Relaxed structures from a DFT study of these cases:
- an O vacancy with 2 N in place of 2 O beside it near the interface of amorphous Al2O3 on amorphous InGaZnO4
- an O vacancy near the interface of amorphous Al2O3 on amorphous InGaZnO4

They can include metastable forms and reference structures, such as a clean host or a free molecule. Learned potentials proposed many of the starting structures, and made any amorphous part.

A periodic cell (Al52Ga20In20N2O155Zn20, charge +1, net moment 1 μB), relaxed in r2SCAN:
269
Lattice="11 0 0 0 11 0 0 0 25.6374" pbc="T T T"
O 7.642 9.429 0.202
O 0.284 9.851 0.304
Ga 8.339 3.758 0.35
In 2.627 3.9 0.473
O 5.733 7.131 0.605
Zn 3.587 0.464 0.73
Zn 7.036 0.171 0.793
Ga 5.724 5.244 1.135
O 9.046 5.325 1.08
In 0.016 6.083 1.079
In 3.617 7.47 1.094
O 1.423 7.663 1.1
In 9.451 9.019 1.074
O 5.88 3.125 1.21
O 3.87 5.345 1.299
O 3.095 2.151 1.613
O 9.126 2.654 1.603
Zn 0.031 2.864 1.618
O 3.385 9.708 1.585
O 0.406 0.95 1.746
Zn 1.517 9.569 1.883
O 1.006 4.442 2.09
O 5.816 0.21 2.354
O 9.709 7.483 2.509
O 8.813 10.552 2.48
Ga 5.847 2.029 2.62
O 6.453 5.499 2.878
Zn 8.515 5.774 2.966
Ga 10.395 0.26 3.12
O 4.381 7.639 3.091
Ga 2.875 1.98 3.421
Zn 8.896 2.804 3.531
O 0.426 9.678 3.488
In 4.349 9.823 3.492
O 1.153 6.68 3.651
O 7.223 1.986 3.834
O 4.627 2.618 3.902
Ga 1.394 4.835 3.914
Zn 5.055 4.632 4.01
Ga 10.807 7.903 3.952
O 2.925 0.289 4.07
O 9.384 4.497 4.245
O 1.619 2.963 4.279
Zn 2.964 7.065 4.311
In 6.102 7.282 4.33
In 7.475 10.875 4.258
O 10.118 1.408 4.522
O 3.253 5.121 4.532
O 6.109 9.343 4.466
O 7.992 6.853 5.025
Zn 1.653 10.132 5.016
O 3.035 8.799 5.125
O 6.211 4.15 5.55
Ga 5.695 2.359 5.558
Zn 0.108 2.908 5.605
O 8.849 10.075 5.631
O 10.71 8.056 5.735
O 0.865 4.873 5.827
O 6.58 0.844 5.992
In 8.331 4.934 5.978
O 5.059 6.77 6.114
In 2.782 4.023 6.353
O 4.09 2.29 6.567
In 9.848 0.518 6.721
Zn 0.333 6.485 6.723
In 8.748 8.21 6.665
O 0.915 10.705 6.712
O 9.681 2.647 7.017
In 3.94 8.273 6.965
Zn 2.708 0.881 7.106
O 1.465 2.515 7.129
Zn 5.654 5.357 7.378
O 9.462 6.222 7.38
O 4.153 10.365 7.351
O 1.813 7.618 7.582
O 7.432 4.448 7.812
O 7.021 8.778 7.798
In 6.371 10.808 7.753
Ga 0.857 9.224 7.853
O 3.968 4.492 8.009
O 8.417 0.412 8.315
O 10.141 8.883 8.435
In 8.038 2.568 8.521
Ga 4.342 2.703 8.535
O 6.013 1.905 8.607
In 0.229 3.062 8.739
Zn 8.554 5.524 9.026
O 3.275 1.17 9.1
O 4.2 8.298 9.095
O 10.925 1.04 9.251
O 5.908 6.095 9.255
O 1.927 9.724 9.34
Ga 3.844 10.187 9.258
Zn 2.222 7.529 9.557
O 9.472 3.835 9.653
In 6.314 8.131 9.662
O 5.643 10.439 9.869
Zn 1.583 0.521 10.027
O 1.615 3.9 10.033
Ga 9.977 7.917 10.039
O 8.306 7.074 10.203
In 9.35 0.189 10.303
Ga 4.673 5.289 10.315
O 4.482 3.422 10.384
O 0.449 6.893 10.358
Zn 5.986 1.382 10.543
O 7.908 1.732 10.589
O 3.165 6.368 10.768
Ga 2.83 3.009 11.186
O 9.746 9.367 11.194
O 2.114 1.394 11.636
In 1.127 5.301 11.62
In 9.156 2.988 11.684
O 3.374 9.412 11.775
Ga 4.189 7.539 11.921
O 5.861 8.508 11.921
O 5.408 5.943 12.002
Zn 7.542 6.373 11.99
O 10.032 0.963 12.263
O 5.168 1.299 12.265
Zn 5.002 10.386 12.31
O 0.02 3.478 12.391
O 8.189 4.652 12.429
O 2.74 4.178 12.598
Ga 0.761 1.323 12.861
Ga 9.768 9.025 13.007
O 8.266 7.881 13.163
Ga 2.225 9.158 13.232
Zn 4.31 4.898 13.339
O 3.167 7.403 13.422
O 0.486 8.31 13.368
O 0.312 5.62 13.553
Ga 5.954 2.08 13.691
O 7.822 2.249 13.701
Ga 6.635 8.511 13.724
O 1.406 10.786 13.775
O 5.882 3.917 14.045
O 6.274 10.282 14.043
Al 7.765 4.14 14.06
Al 10.963 3.978 14.167
O 0.423 2.164 14.478
O 9.492 10.1 14.492
Al 0.546 6.981 14.568
In 9.351 1.232 14.824
O 7.483 5.679 14.945
O 9.329 3.804 15
O 5.595 7.696 15.071
O 2.961 9.259 15.097
Al 3.57 7.521 15.219
O 4.049 5.69 15.258
O 5.327 1.485 15.364
O 10.114 7.304 15.526
Al 1.739 10.465 15.507
Al 5.786 5.569 15.63
O 1.903 6.758 15.64
Al 6.221 10.979 15.664
O 3.022 3.343 15.83
O 0.736 4.258 15.838
Al 9.736 9.025 15.89
Al 2.407 5.035 16.016
Al 1.302 2.511 16.124
Al 8.571 6.545 16.118
O 7.837 0.506 16.232
O 2.085 0.943 16.326
O 8.104 8.358 16.303
Al 4.575 2.757 16.411
O 0.344 9.684 16.413
O 10.376 2.013 16.745
O 5.683 4.101 16.759
Al 6.411 8.146 16.826
O 5.519 9.779 16.785
Al 9.563 3.707 16.875
O 6.45 6.4 17.091
O 3.876 7.685 17.242
N 8.883 5.371 17.479
O 7.926 3.044 17.593
Al 4.119 9.333 17.737
Al 7.895 1.327 17.808
Al 7.071 4.72 17.775
O 2.665 10.168 17.843
O 4.258 1.876 17.903
O 2.302 5.262 17.854
Al 2.578 1.041 18.147
O 1.561 2.591 18.068
Al 0.927 9.574 18.12
Al 2.76 6.867 18.336
O 6.468 0.589 18.567
Al 10.838 1.852 18.617
O 10.48 3.692 18.572
O 6.714 8.471 18.637
O 1.348 7.869 18.665
O 10.234 9.116 18.783
O 0.796 0.236 18.863
O 9.244 0.897 18.871
Al 1.234 4.223 18.853
Al 9.477 5.119 19.267
Al 5.094 1.512 19.446
N 6.643 5.437 19.546
Al 6.378 10.067 19.493
Al 10.741 7.551 19.574
O 4.557 9.349 19.58
Al 7.349 7.193 19.695
Al 9.448 10.378 19.718
O 0.175 5.65 19.849
O 9.046 6.926 19.753
O 3.328 0.985 19.934
O 3.78 6.618 19.884
O 0.465 2.014 20.425
O 2.198 4.106 20.388
O 7.899 9.987 20.43
O 6.114 2.595 20.493
O 8.641 4.271 20.579
Al 0.922 0.283 20.732
Al 4.74 7.904 20.661
O 5.558 0.187 20.8
O 2.075 9.858 20.884
Al 6.349 4.298 20.961
Al 3.752 10.574 20.951
Al 3.189 5.396 21.076
O 6.474 8.001 21.212
O 10.359 10.526 21.168
O 0.214 7.731 21.253
Al 1.396 2.968 21.506
O 4.574 4.458 21.668
Al 0.289 5.921 21.714
Al 6.661 1.429 21.853
Al 1.759 8.353 21.889
O 3.71 8.354 22.011
O 2.039 6.324 22.059
Al 7.581 9.367 22.054
O 8.277 2.148 22.331
Al 8.834 4.131 22.33
O 0.325 4.036 22.433
O 0.994 0.608 22.534
O 7.126 4.703 22.533
O 2.703 2.513 22.647
O 9.74 5.91 22.705
O 3.863 10.959 22.773
O 9.08 8.982 22.913
Al 10.599 10.284 22.915
O 6.89 10.812 22.876
Al 4.26 3.278 22.969
O 5.635 2.173 23.146
Al 2.464 0.857 23.37
O 0.885 9.045 23.354
O 4.993 6.342 23.568
Al 9.307 7.357 23.647
Al 4.173 7.829 23.652
Al 6.549 5.704 23.835
Al 5.335 10.769 23.771
Al 8.805 1.737 23.956
O 9.359 3.546 24.168
Al 0.159 3.865 24.22
O 7.612 7.109 24.161
O 5.407 9.03 24.194
O 10.021 0.468 24.253
O 4.191 3.42 24.72
O 2.845 7.987 24.738
O 2.168 0.442 25.01
Al 1.078 8.392 25.029
Al 5.762 2.495 25.098
O 1.062 5.081 25.082
O 10.346 7.57 25.084
O 7.549 1.88 25.203
O 6.756 4.605 25.225
Al 6.619 8.184 25.2
O 5.243 0.693 25.281
O 0.608 2.512 25.26
Al 0.469 0.685 25.553

A periodic cell (Al52Ga20In20N2O155Zn20, charge +1, net moment 1 μB), relaxed in r2SCAN:
269
Lattice="11 0 0 0 11 0 0 0 25.6374" pbc="T T T"
O 7.551 9.474 0.23
O 0.237 9.883 0.237
Ga 8.284 3.756 0.345
In 2.521 3.94 0.564
Zn 6.956 0.244 0.735
Zn 3.508 0.532 0.705
O 5.665 7.167 0.657
Ga 5.655 5.284 1.125
O 8.948 5.333 1.114
In 3.544 7.507 1.102
O 1.361 7.701 1.131
In 9.387 9.061 1.057
O 5.807 3.204 1.215
In 10.928 6.121 1.161
O 3.803 5.381 1.346
O 9.066 2.658 1.621
Zn 10.972 2.864 1.646
O 3.313 9.796 1.61
O 0.365 0.94 1.732
O 3.033 2.176 1.677
Zn 1.434 9.631 1.842
O 0.913 4.457 2.175
O 5.801 0.269 2.378
O 8.755 10.592 2.447
O 9.635 7.533 2.536
Ga 5.776 2.098 2.613
O 6.374 5.546 2.885
Zn 8.435 5.816 2.98
Ga 10.331 0.28 3.091
O 4.278 7.689 3.102
Ga 2.822 2.013 3.479
Zn 8.848 2.872 3.53
O 0.379 9.718 3.498
In 4.243 9.866 3.513
O 1.045 6.701 3.708
O 7.154 2.085 3.836
O 4.574 2.674 3.921
Zn 4.972 4.686 4.005
Ga 1.317 4.863 3.988
Ga 10.728 7.966 3.974
In 7.351 10.91 4.138
O 2.887 0.352 4.199
O 9.367 4.55 4.261
Zn 2.866 7.102 4.302
In 6.019 7.317 4.298
O 1.582 3.002 4.353
O 10.086 1.455 4.48
O 6.001 9.378 4.484
O 3.187 5.17 4.586
O 7.923 6.881 4.986
O 2.934 8.826 5.139
Zn 1.568 10.174 5.055
Ga 5.712 2.43 5.527
O 6.177 4.235 5.54
O 8.757 10.057 5.462
Zn 0.129 2.947 5.681
O 10.646 8.127 5.772
O 6.571 0.89 5.943
O 0.848 4.918 5.929
In 8.299 4.983 5.973
O 5.029 6.824 6.117
In 2.788 4.087 6.438
In 9.751 0.546 6.473
O 4.143 2.368 6.615
In 8.651 8.235 6.571
O 0.8 10.758 6.74
Zn 0.283 6.552 6.757
In 3.877 8.311 6.943
O 9.721 2.634 7.019
Zn 2.753 0.945 7.101
O 1.504 2.528 7.185
Zn 5.668 5.402 7.347
O 4.131 10.413 7.316
O 9.393 6.319 7.389
O 1.732 7.706 7.621
In 6.351 10.828 7.669
O 7.436 4.436 7.796
O 7.029 8.818 7.77
Ga 0.802 9.316 7.917
O 8.435 0.422 8.138
O 4.022 4.546 8.072
In 8.096 2.564 8.51
O 6.085 1.889 8.641
Ga 4.423 2.728 8.571
O 10.116 9.083 8.672
In 0.254 3.067 8.801
Zn 8.525 5.545 9.031
O 3.34 1.185 9.132
O 4.199 8.34 9.054
O 5.965 6.142 9.225
Ga 3.877 10.236 9.232
O 1.954 9.788 9.355
O 10.939 1.163 9.6
O 9.448 3.834 9.628
Zn 2.257 7.636 9.578
In 6.325 8.17 9.64
O 5.714 10.394 9.798
O 1.739 3.924 9.962
In 9.364 10.923 9.98
Zn 1.649 0.544 10.113
O 8.327 7.11 10.229
Ga 9.997 7.942 10.193
Ga 4.697 5.311 10.251
O 4.565 3.442 10.388
O 0.501 6.961 10.384
Zn 6.13 1.271 10.537
O 8.081 1.515 10.579
O 3.215 6.424 10.738
Ga 2.897 3.021 11.17
O 9.782 9.416 11.356
In 1.263 5.364 11.547
O 2.206 1.417 11.699
In 9.232 2.853 11.678
O 3.429 9.388 11.788
O 5.468 5.976 11.941
Zn 7.554 6.314 11.95
Ga 4.261 7.538 11.934
O 5.933 8.527 11.974
O 5.259 1.233 12.218
O 0.037 3.654 12.157
O 8.234 4.588 12.342
Zn 5.053 10.349 12.387
O 2.84 4.242 12.523
O 10.124 1.097 12.809
Ga 0.953 1.292 13.021
O 8.362 7.788 13.224
Ga 9.824 9.017 13.175
Zn 4.383 4.925 13.329
Ga 2.314 9.133 13.266
O 0.568 8.313 13.428
O 3.279 7.376 13.463
Ga 5.968 2.102 13.633
O 0.635 5.63 13.608
Ga 6.757 8.484 13.747
O 7.822 2.251 13.786
O 5.937 3.92 13.857
Al 0.114 3.996 13.899
O 1.546 10.763 13.86
Al 7.826 4.117 13.984
O 6.365 10.238 14.075
O 1.024 2.545 14.337
Al 0.695 6.999 14.63
O 9.489 9.963 14.727
In 9.321 1.112 14.825
O 9.549 3.878 14.779
O 7.526 5.63 14.969
O 3.171 9.264 15.055
O 5.781 7.614 15.19
O 5.288 1.471 15.275
O 4.159 5.732 15.285
Al 3.675 7.541 15.28
O 10.282 7.245 15.64
Al 1.983 10.451 15.574
Al 6.222 0.014 15.657
Al 5.87 5.706 15.69
O 2.026 6.805 15.738
O 3.142 3.424 15.797
Al 8.735 6.443 16.037
Al 1.531 2.546 16.053
O 0.807 4.309 16.14
Al 2.549 5.085 16.062
Al 9.889 8.955 16.181
O 7.763 0.637 16.296
O 2.3 0.989 16.271
Al 4.643 2.744 16.36
O 8.216 8.182 16.392
O 0.567 9.651 16.358
O 10.503 1.96 16.494
O 5.835 4.064 16.509
Al 10.122 3.766 16.573
O 5.573 9.779 16.729
Al 6.508 8.221 16.843
N 8.934 5.037 17.228
O 4.022 7.698 17.286
Al 7.273 4.335 17.442
O 6.595 6.31 17.407
O 2.821 10.194 17.73
O 2.636 5.213 17.846
O 4.371 1.956 17.902
Al 4.281 9.339 17.855
Al 7.8 1.234 17.977
O 1.643 2.545 18.027
Al 2.718 1.054 18.117
Al 1.095 9.591 18.052
O 7.535 2.899 18.286
Al 2.812 6.882 18.326
O 10.181 9.056 18.441
O 10.507 3.513 18.482
Al 10.914 1.761 18.575
Al 1.288 4.263 18.622
O 1.451 7.968 18.596
O 6.737 8.561 18.637
O 6.411 0.416 18.7
O 9.333 0.782 18.731
O 0.876 0.177 18.812
O 0.268 5.765 18.935
Al 9.645 5.02 19.043
Al 7.256 6.944 19.042
Al 10.744 7.449 19.233
O 8.955 6.759 19.28
Al 5.148 1.53 19.477
Al 9.477 10.261 19.609
O 4.567 9.307 19.672
Al 6.368 9.954 19.818
O 3.387 0.906 19.869
O 3.552 6.644 19.943
O 1.917 4.173 20.347
N 6.059 6.177 20.26
O 0.443 1.884 20.415
O 7.998 10.121 20.506
O 5.931 2.823 20.558
Al 0.944 0.176 20.701
O 9.62 4.701 20.826
Al 4.856 7.708 20.771
O 5.567 0.34 20.932
O 2.08 9.768 20.86
Al 3.763 10.495 20.943
O 0.036 7.532 20.972
O 10.437 10.309 21.046
Al 5.888 4.518 21.128
Al 2.882 5.46 21.081
O 6.247 8.667 21.448
Al 1.243 2.968 21.476
Al 10.942 5.813 21.72
O 4.225 4.546 21.814
Al 1.622 8.186 21.773
Al 6.559 1.625 21.896
O 3.589 8.165 22.01
O 1.714 6.276 22.093
Al 7.581 9.594 22.149
O 8.225 2.322 22.285
Al 8.854 4.179 22.367
O 7.134 4.82 22.394
O 0.941 0.444 22.523
O 2.587 2.425 22.573
O 0.287 3.955 22.572
O 3.836 10.912 22.773
Al 10.57 10.222 22.86
O 6.941 0.06 23.031
O 9.693 5.943 23.003
O 9.044 9.065 22.999
Al 4.026 3.297 23.051
O 5.55 2.395 23.18
Al 2.405 0.787 23.324
O 0.745 8.849 23.272
O 5.029 6.415 23.592
Al 4.122 7.87 23.649
Al 6.576 5.752 23.809
Al 9.251 7.447 23.765
Al 5.308 10.801 23.786
Al 8.694 1.737 23.914
O 9.964 0.516 24.19
O 9.28 3.549 24.226
O 7.568 7.162 24.241
Al 0.078 3.901 24.311
O 5.33 9.091 24.254
O 4.009 3.429 24.786
O 2.8 8.01 24.767
O 2.107 0.478 24.984
Al 1.019 8.372 25.014
Al 5.682 2.611 25.088
O 7.474 1.937 25.208
O 6.669 4.596 25.166
O 0.967 5.122 25.189
O 10.256 7.626 25.212
Al 6.53 8.22 25.233
O 5.167 0.782 25.267
O 0.553 2.546 25.329
Al 0.4 0.716 25.512

A periodic cell (Al52Ga20In20N2O155Zn20, charge +1, net moment 1 μB), relaxed in r2SCAN:
269
Lattice="11 0 0 0 11 0 0 0 25.6374" pbc="T T T"
O 7.627 9.498 0.186
Ga 8.357 3.798 0.339
O 0.26 9.888 0.261
In 2.609 3.963 0.487
Zn 3.557 0.525 0.721
O 5.754 7.213 0.676
Zn 7.044 0.245 0.784
In 9.431 9.047 1.019
Ga 5.71 5.312 1.149
O 9.039 5.363 1.111
In 0.001 6.126 1.069
In 3.617 7.536 1.076
O 1.406 7.707 1.099
O 5.833 3.193 1.233
O 3.855 5.413 1.319
O 3.061 2.198 1.637
O 9.133 2.695 1.614
Zn 0.039 2.899 1.607
O 3.345 9.79 1.616
O 0.401 0.974 1.724
Zn 1.47 9.616 1.856
O 0.997 4.488 2.101
O 5.832 0.251 2.397
O 8.767 10.614 2.417
O 9.662 7.556 2.509
Ga 5.806 2.085 2.619
O 6.423 5.552 2.906
Zn 8.495 5.835 2.969
Ga 10.345 0.306 3.063
O 4.32 7.691 3.098
Ga 2.835 2.025 3.438
Zn 8.864 2.88 3.514
O 0.383 9.734 3.481
In 4.278 9.87 3.52
O 1.066 6.714 3.679
O 7.187 2.073 3.836
O 4.588 2.668 3.913
Ga 1.354 4.875 3.932
Zn 5.004 4.681 4
Ga 10.745 7.975 3.956
O 2.898 0.359 4.155
In 7.378 10.906 4.151
O 1.582 3.01 4.302
O 9.376 4.551 4.267
Zn 2.886 7.109 4.266
In 6.046 7.318 4.315
O 10.1 1.457 4.476
O 6.024 9.378 4.513
O 3.212 5.173 4.555
O 7.95 6.896 5.006
Zn 1.585 10.189 5.022
O 2.943 8.829 5.119
Ga 5.694 2.416 5.533
O 8.777 10.063 5.483
Zn 0.102 2.982 5.635
O 6.176 4.215 5.55
O 10.663 8.123 5.756
O 6.562 0.883 5.944
O 0.857 4.919 5.872
In 8.281 4.986 5.968
O 5.048 6.814 6.133
In 2.778 4.071 6.393
In 9.767 0.562 6.482
O 4.112 2.341 6.595
In 8.679 8.245 6.604
Zn 0.288 6.533 6.722
O 0.823 10.757 6.719
In 3.864 8.291 6.929
O 9.7 2.65 7.013
Zn 2.71 0.933 7.082
O 1.47 2.535 7.148
O 4.122 10.395 7.302
Zn 5.64 5.39 7.386
O 9.412 6.3 7.388
O 1.738 7.679 7.596
In 6.329 10.819 7.67
O 7.42 4.45 7.804
O 7.03 8.815 7.8
Ga 0.798 9.289 7.869
O 3.978 4.52 8.048
O 8.412 0.429 8.133
In 8.06 2.566 8.502
O 6.047 1.888 8.629
Ga 4.375 2.715 8.555
O 10.092 9.036 8.572
In 0.23 3.044 8.777
Zn 8.546 5.519 9.021
O 4.169 8.324 9.046
O 3.293 1.169 9.107
Ga 3.841 10.221 9.204
O 5.902 6.106 9.282
O 1.921 9.758 9.334
O 10.915 1.117 9.524
O 9.434 3.815 9.644
Zn 2.226 7.598 9.565
In 6.276 8.143 9.639
O 5.658 10.4 9.819
O 1.697 3.86 9.992
In 9.313 10.944 9.981
Zn 1.612 0.517 10.093
Ga 9.966 7.894 10.083
O 8.294 7.067 10.211
Ga 4.654 5.276 10.326
O 0.456 6.9 10.334
O 4.526 3.407 10.386
Zn 6.076 1.296 10.538
O 8.03 1.537 10.575
O 3.165 6.399 10.758
Ga 2.876 2.973 11.202
O 9.712 9.362 11.248
In 1.191 5.292 11.544
O 2.171 1.36 11.695
In 9.187 2.867 11.697
O 3.362 9.357 11.804
Zn 7.485 6.276 11.92
O 5.864 8.488 11.938
O 5.404 5.933 12.016
Ga 4.186 7.504 11.961
O 5.174 1.233 12.217
O 10.992 3.6 12.241
Zn 4.987 10.336 12.313
O 8.148 4.575 12.425
O 2.829 4.216 12.536
O 10.076 1.071 12.745
Ga 0.9 1.261 13.005
Ga 9.765 8.937 13.037
O 8.275 7.736 13.207
O 0.53 8.287 13.325
Ga 2.262 9.149 13.287
Zn 4.33 4.902 13.442
O 3.217 7.365 13.502
O 0.557 5.589 13.559
Ga 5.883 2.051 13.658
O 7.741 2.177 13.749
Ga 6.667 8.463 13.711
O 1.47 10.744 13.912
O 5.863 3.855 13.988
Al 0.089 3.961 14.028
Al 7.74 4.027 14.039
O 6.216 10.206 14.045
O 1.001 2.465 14.344
Al 0.653 6.975 14.523
O 9.485 9.971 14.516
In 9.294 1.12 14.771
O 9.45 3.754 14.823
O 3.061 9.236 15.109
O 5.8 7.611 15.208
O 7.45 5.396 15.304
Al 3.531 7.515 15.322
O 5.311 1.497 15.375
O 4.069 5.739 15.377
O 10.214 7.261 15.465
Al 1.89 10.433 15.643
Al 6.159 10.965 15.639
O 1.896 6.773 15.717
O 3.07 3.44 15.884
Al 5.731 5.831 15.926
Al 9.85 8.984 15.921
O 0.667 4.266 15.986
Al 1.455 2.501 16.081
Al 2.363 5.063 16.124
Al 8.751 6.5 16.101
O 7.816 0.3 16.201
O 2.286 0.963 16.321
Al 4.6 2.795 16.439
O 8.262 8.253 16.359
O 0.426 9.658 16.424
O 10.596 1.905 16.538
Al 9.967 3.672 16.67
O 5.701 4.176 16.818
O 5.492 9.77 16.759
Al 6.58 8.326 16.865
Al 7.429 4.359 17.043
O 8.102 2.79 17.161
O 3.874 7.653 17.294
N 9.016 5.219 17.368
O 6.568 6.548 17.431
Al 7.904 1.163 17.75
Al 4.186 9.293 17.846
O 2.699 10.105 17.773
O 4.319 1.933 17.936
O 2.28 5.251 17.924
O 1.622 2.562 18.06
Al 0.948 9.539 18.146
Al 2.664 1.024 18.158
Al 2.722 6.866 18.402
Al 10.921 1.784 18.549
O 10.495 3.581 18.526
O 6.498 0.581 18.643
O 1.268 7.822 18.618
O 6.913 8.716 18.633
O 9.332 0.868 18.738
O 0.873 0.209 18.829
O 10.213 9.127 18.758
Al 1.246 4.157 18.904
Al 7.309 7.054 19.056
Al 9.464 5.008 19.207
O 8.987 6.837 19.446
Al 5.144 1.554 19.484
Al 10.664 7.52 19.513
O 4.622 9.323 19.621
Al 9.489 10.413 19.717
Al 6.426 10.055 19.77
O 3.36 0.91 19.911
O 0.102 5.565 19.859
O 3.596 6.673 19.939
N 6.13 6.281 20.262
O 0.506 1.992 20.381
O 2.167 4.09 20.448
O 6.072 2.791 20.48
O 8.427 4.369 20.504
O 7.998 10.304 20.565
Al 1.015 0.271 20.701
Al 4.936 7.75 20.743
O 5.572 0.341 20.881
O 2.108 9.819 20.856
Al 6.332 4.529 20.991
Al 3.807 10.493 20.965
Al 3.115 5.431 21.12
O 10.465 10.511 21.127
O 0.169 7.713 21.182
O 6.327 8.694 21.419
Al 1.352 2.934 21.549
Al 0.23 5.921 21.693
O 4.509 4.555 21.754
Al 1.76 8.303 21.843
Al 6.647 1.596 21.859
O 3.697 8.296 21.994
O 1.941 6.314 22.116
Al 7.63 9.62 22.153
O 8.289 2.289 22.308
Al 8.791 4.17 22.278
O 0.22 4.001 22.423
O 1.041 0.638 22.503
O 7.116 4.765 22.585
O 2.687 2.547 22.689
O 9.688 5.947 22.665
O 3.887 10.96 22.786
Al 10.642 10.315 22.884
O 6.985 0.064 23.021
Al 4.221 3.358 23.005
O 9.119 9.081 22.957
O 5.619 2.288 23.175
O 0.895 9.039 23.31
Al 2.498 0.872 23.366
Al 9.301 7.417 23.62
Al 4.188 7.951 23.649
O 5.038 6.473 23.668
Al 5.37 10.871 23.793
Al 8.749 1.763 23.935
Al 6.569 5.773 23.881
O 10.031 0.542 24.204
O 9.329 3.586 24.219
Al 0.119 3.886 24.226
O 7.636 7.17 24.205
O 5.399 9.147 24.254
O 4.162 3.499 24.755
O 2.858 8.065 24.756
O 2.154 0.468 25
Al 1.078 8.423 25.001
Al 5.745 2.588 25.116
O 1.029 5.111 25.078
O 10.35 7.591 25.064
O 7.535 1.952 25.229
Al 6.599 8.242 25.204
O 5.221 0.789 25.311
O 0.612 2.552 25.27
O 6.746 4.66 25.264
Al 0.453 0.73 25.52
